Crystal record: SnIrF6 (R-3)

This crystal was derived from PbIrF6 (R-3; itself a constructed crystal) by replacing Pb by Sn.

How was it computed?
The geometry is from r2SCAN (VASP, 520 eV cutoff) under symmetry constraints. Values from PBEsol (VASP) and the machine-learned potential SevenNet-l3i5 follow a separate relaxation.

Computing times, on virtual CPUs of a shared Intel Xeon server
Method | k-points | One run
r2SCAN (VASP) | 8×8×8 | not given
r2SCAN (GPAW) | 8×8×8 | 4.8 min on 8 CPUs
PBEsol (VASP) | 8×8×8 | not given
HLE17 (VASP) | 8×8×8 | not given
SevenNet-l3i5 | n/a | under 1 s on 1 CPU
One run is the wall time to compute the 8-atom cell from scratch, at fixed geometry with those k-points, plus any analysis of its bands, orbitals and charges, which differs between methods.

The density of states is a broadened average over interpolated bands, and can be 20% or more from the value at the Fermi level itself.

What does the calculation predict?
Property | r2SCAN | PBEsol | SevenNet-l3i5
Formation energy (eV/atom) | −1.931 | −1.760 | −1.850
Volume per atom (Å³) | 14.06 | 14.70 | 17.10
Bulk modulus (GPa) | n/a | n/a | 13
Density of states at E_F (states/eV per atom) | 0.54 | 0.63 | n/a

It has no band gap in r2SCAN, and the states at the Fermi level are mainly Sn s, F p and Ir d. The hybrid HSE06 in the program VASP has no result, as it failed a test of convergence.

What is known of its stability?
At 0 K, SevenNet-l3i5 finds no imaginary vibration in a supercell of 64 atoms.

Where are the atoms?
The crystal is trigonal (R-3). Its primitive cell in extended XYZ format, in Å:
8
Lattice="2.5719 1.4849 4.908 -2.5719 1.4849 4.908 0 -2.9698 4.908" pbc="T T T"
F 1.629 -0.019 8.565
F -1.629 0.019 6.159
F -0.831 -1.401 8.565
F 0.831 1.401 6.159
F -0.798 1.42 8.565
F 0.798 -1.42 6.159
Ir 0 0 7.362
Sn 0 0 0